Relaxed surfaces of Ba3Sc2Cd2As2O5 (I4/mmm)

Miller indices refer to the conventional cell with roughly a = 4.3 Å, c = 28.9 Å. A slab's termination, or an adsorbate's site, needn't be the most stable one. Unless it was free, the lattice is the bulk crystal's, which may come from another functional.

A (105) slab (12 As, 18 Ba, 12 Cd, 30 O and 12 Sc atoms), relaxed in r2SCAN:
84
Lattice="8.5204 0 0 -2.1301 17.9693 0 0 0 26.0938" pbc="T T F"
O 4.26 8.609 8.336
O 0 8.824 8.25
Ba 0.001 11.777 8.577
Cd -0.006 2.109 8.711
Cd 4.268 2.121 8.73
Sc 2.178 8.843 8.721
Sc 6.343 8.843 8.721
Ba 0 6.041 8.954
Ba 4.261 6.002 8.977
As 2.134 17.459 9.28
As 6.388 17.453 9.27
As 2.124 3.521 9.388
As 6.397 3.53 9.389
O 1.907 13.309 9.513
O 6.617 13.308 9.512
Ba 4.262 14.556 9.837
O 2.11 7.282 9.874
O 6.411 7.284 9.874
O 2.06 10.293 9.958
O 6.461 10.293 9.957
Cd 6.394 0.73 10.347
Ba 0.003 14.949 10.291
Cd 2.128 0.765 10.351
Sc 2.174 12.037 11.021
Sc 6.348 12.038 11.02
O 0.001 12.007 11.218
O 4.261 12.204 11.204
Ba 4.261 9.316 11.533
O 0 6.16 11.582
O 4.26 6.152 11.601
Ba 0 9.264 11.576
Sc 2.12 6.297 11.801
Sc 6.401 6.297 11.8
Cd 2.153 17.497 12.102
Cd 6.369 17.484 12.1
Ba 0 3.389 12.209
Ba 4.26 3.417 12.25
O 2.17 10.912 12.903
O 6.352 10.911 12.903
As 2.148 14.837 12.896
As 6.372 14.823 12.883
O 2.13 7.869 13.047
O 6.39 7.869 13.047
As 2.113 0.901 13.198
As 6.409 0.915 13.21
O 2.091 4.826 13.19
O 6.429 4.827 13.191
Ba 0 12.321 13.844
Ba 4.261 12.349 13.885
Cd -0.023 16.211 13.992
Cd 4.282 16.224 13.994
Sc 2.141 9.441 14.293
Sc 6.38 9.441 14.293
Ba 4.26 6.475 14.518
O 0 9.586 14.492
O 4.26 9.579 14.511
Ba -0.001 6.422 14.561
O -0.001 3.534 14.889
O 4.26 3.731 14.876
Sc 2.086 3.701 15.073
Sc 6.432 3.7 15.074
Cd 2.132 14.973 15.743
Cd 6.387 15.008 15.747
Ba 4.257 0.789 15.803
O 2.2 5.446 16.136
O 6.32 5.445 16.136
O 2.151 8.456 16.22
O 6.37 8.455 16.219
Ba -0.002 1.182 16.257
O 2.353 2.429 16.581
O 6.164 2.431 16.582
As 2.136 12.217 16.706
As 6.383 12.208 16.705
As -0.004 16.248 16.813
As 4.262 16.255 16.823
Ba 0 9.736 17.117
Ba 4.26 9.697 17.14
Sc 2.083 6.895 17.372
Sc 6.437 6.895 17.373
Cd -0.007 13.617 17.364
Cd 4.267 13.629 17.382
Ba 4.259 3.962 17.517
O 4.26 6.915 17.844
O 0 7.129 17.758

A (105) slab (6 As, 9 Ba, 6 Cd, 15 O and 6 Sc atoms), relaxed in r2SCAN with the first 14 atoms held:
42
Lattice="4.2602 0 0 -2.1301 17.9693 0 0 0 25.6838" pbc="T T F"
Ba 0 9.132 11.331
O 0 6.095 11.741
Sc 2.13 6.289 11.884
Cd 2.13 17.485 12.189
Ba 0 3.487 12.467
O 2.13 10.906 12.637
As 2.13 14.828 12.878
O 2.13 7.869 13.047
As 2.13 0.91 13.215
O 2.13 4.832 13.457
Ba 0 12.251 13.627
Cd 0 16.222 13.905
Sc 2.13 9.449 14.21
O 0 9.643 14.353
O 0 8.713 8.224
Ba 0 11.82 8.359
Sc 2.13 8.756 8.592
Cd 0 2.129 8.825
Ba 0 5.911 9.073
O 2.13 13.217 9.203
As 2.13 17.482 9.278
As 2.13 3.549 9.427
O 2.13 10.388 9.599
O 2.13 7.371 9.949
Ba 0 15.012 10.171
Cd 2.13 0.767 10.461
Sc 2.13 12.043 10.89
O 0 12.099 10.887
Ba 0 6.415 14.773
O 0 3.623 15.016
Sc 2.13 3.778 15.412
Cd 2.13 14.98 15.699
O 2.13 8.546 16.123
Ba 0 1.125 16.266
O 2.13 5.619 16.253
As 2.13 12.229 16.44
O 2.13 2.274 16.603
As 0 16.219 16.726
Ba 0 9.783 17.042
Cd 0 13.585 17.2
Sc 2.13 7.047 17.463
O 0 7.347 17.81

A (103) slab (6 As, 9 Ba, 6 Cd, 15 O and 6 Sc atoms), relaxed in r2SCAN with the first 19 atoms held:
42
Lattice="4.2602 0 0 -2.1301 15.8208 0 0 0 27.9974" pbc="T T F"
Ba 0 7.976 11.797
Sc 2.13 14.174 12.206
O 0 14.394 12.303
Cd 0 4.039 12.387
O 2.13 9.504 12.472
As 2.13 5.623 13.087
Ba 0 11.519 13.362
As 0 1.594 13.637
Cd 2.13 3.178 14.336
O 2.13 13.534 14.252
O 0 8.643 14.421
Sc 2.13 8.864 14.518
Ba 0 15.062 14.926
O 2.13 10.658 15.31
Ba 0 6.255 15.694
Sc 2.13 12.453 16.103
O 0 12.674 16.2
Cd 0 2.318 16.285
O 2.13 7.783 16.369
Ba 0 9.907 7.981
Cd 0 6.01 8.593
O 2.13 11.252 8.68
As 2.13 7.536 8.939
As 0 3.487 9.584
Ba 0 13.19 9.787
Cd 2.13 4.927 10.38
O 2.13 15.092 10.392
O 0 10.399 10.523
Sc 2.13 10.546 10.632
Ba 2.13 0.966 10.873
O 2.13 12.337 11.472
As 2.13 3.846 17.08
Ba 0 9.74 17.236
As 2.13 15.707 17.763
Cd 2.13 1.395 18.164
O 0 7.061 18.208
O 2.13 11.955 18.177
Sc 2.13 7.249 18.267
Ba 0 13.427 18.786
O 2.13 9.11 18.905
Sc 2.13 10.796 19.78
O 0 11.157 20.066

A (101) slab (12 As, 18 Ba, 12 Cd, 30 O and 12 Sc atoms), relaxed in r2SCAN:
84
Lattice="8.5204 0 0 -2.1301 14.6287 0 0 0 28.4444" pbc="T T F"
Ba 6.391 2.95 8.306
O 0.157 1.81 8.428
O 4.104 1.81 8.429
Ba 0 14.288 8.442
Ba 2.13 3.367 8.539
Cd 4.27 7.344 8.827
Cd -0.011 7.351 8.818
As 2.132 8.767 9.013
As 6.387 8.797 9.037
O 0.004 11.913 9.668
O 4.26 11.803 9.967
Sc 2.177 11.897 9.982
Sc 6.342 11.892 9.982
O 2.03 13.87 10.184
O 6.492 13.868 10.18
Sc -0.047 1.208 10.354
Sc 4.307 1.21 10.355
O 2.13 1.464 10.445
O 6.391 1.578 10.403
As -0.038 4.972 10.47
As 4.297 4.968 10.478
Cd 2.129 6.639 10.851
Cd 6.39 6.688 10.875
Ba 4.257 9.735 11.632
Ba 0.003 9.759 11.582
O 2.087 11.407 11.874
O 6.434 11.41 11.875
Ba 4.262 13.65 12.128
Ba -0.002 13.658 12.216
O -0.02 1.322 12.468
O 4.28 1.326 12.47
Ba 2.131 2.952 12.627
Ba 6.39 3 12.633
Cd -0.004 6.192 13.032
Cd 4.263 6.195 13.037
As 2.126 7.861 13.45
As 6.393 7.88 13.469
O 0.001 11.183 13.932
O 4.26 11.194 13.929
Sc 2.114 11.411 14.002
Sc 6.406 11.409 14.002
O 2.13 13.388 14.222
O 6.39 13.388 14.222
Sc -0.016 0.738 14.443
Sc 4.276 0.736 14.442
O 2.131 0.954 14.515
O 6.39 0.964 14.513
As -0.003 4.268 14.975
As 4.264 4.287 14.994
Cd 2.127 5.952 15.407
Cd 6.394 5.956 15.412
Ba 0.001 9.147 15.812
Ba 4.26 9.196 15.817
O 2.11 10.821 15.974
O 6.411 10.826 15.977
Ba 4.262 13.118 16.228
Ba -0.002 13.127 16.316
O -0.044 0.738 16.57
O 4.303 0.74 16.571
Ba 2.133 2.412 16.813
Ba 6.388 2.388 16.862
Cd 0 5.459 17.569
Cd 4.261 5.508 17.594
As 2.093 7.18 17.967
As 6.429 7.176 17.974
O 0 10.57 18.041
O 4.26 10.684 18
Sc 2.083 10.938 18.089
Sc 6.437 10.94 18.091
O 2.23 12.906 18.26
O 6.289 12.908 18.264
Sc 0.048 0.255 18.462
O 2.13 0.344 18.477
Sc 4.213 0.25 18.462
O 6.387 0.234 18.776
As 0.003 3.35 19.408
As 4.258 3.381 19.432
Cd 2.12 4.803 19.617
Cd 6.401 4.796 19.626
Ba 4.26 8.78 19.906
O 2.286 10.337 20.016
O 6.234 10.337 20.017
Ba 4.26 12.488 20.003
Ba -0.001 9.197 20.139

A (001) slab (4 As, 6 Ba, 4 Cd, 10 O and 4 Sc atoms), relaxed in r2SCAN with the first 10 atoms held:
28
Lattice="6.0249 0 0 0 6.0249 0 0 0 30.2728" pbc="T T F"
As 0 0 12.995
As 3.012 3.012 12.995
Ba 3.012 0 14.626
Ba 0 3.012 14.626
O 1.506 1.506 16.297
O 4.519 1.506 16.297
O 1.506 4.519 16.297
O 4.519 4.519 16.297
Sc 0 0 16.537
Sc 3.012 3.012 16.537
Ba 0 0 8.369
As 3.012 0 9.514
As 0 3.012 9.514
Cd 1.531 1.531 11.263
Cd 4.493 1.531 11.263
Cd 1.531 4.493 11.263
Cd 4.493 4.493 11.263
Ba 0 3.012 18.415
O 0 0 18.505
O 3.012 3.012 18.505
Ba 3.012 0 18.701
Sc 0 0 20.441
Sc 3.012 3.012 20.441
O 1.455 1.557 20.71
O 4.57 1.557 20.71
O 1.455 4.468 20.71
O 4.57 4.468 20.71
Ba 0 3.012 22.114
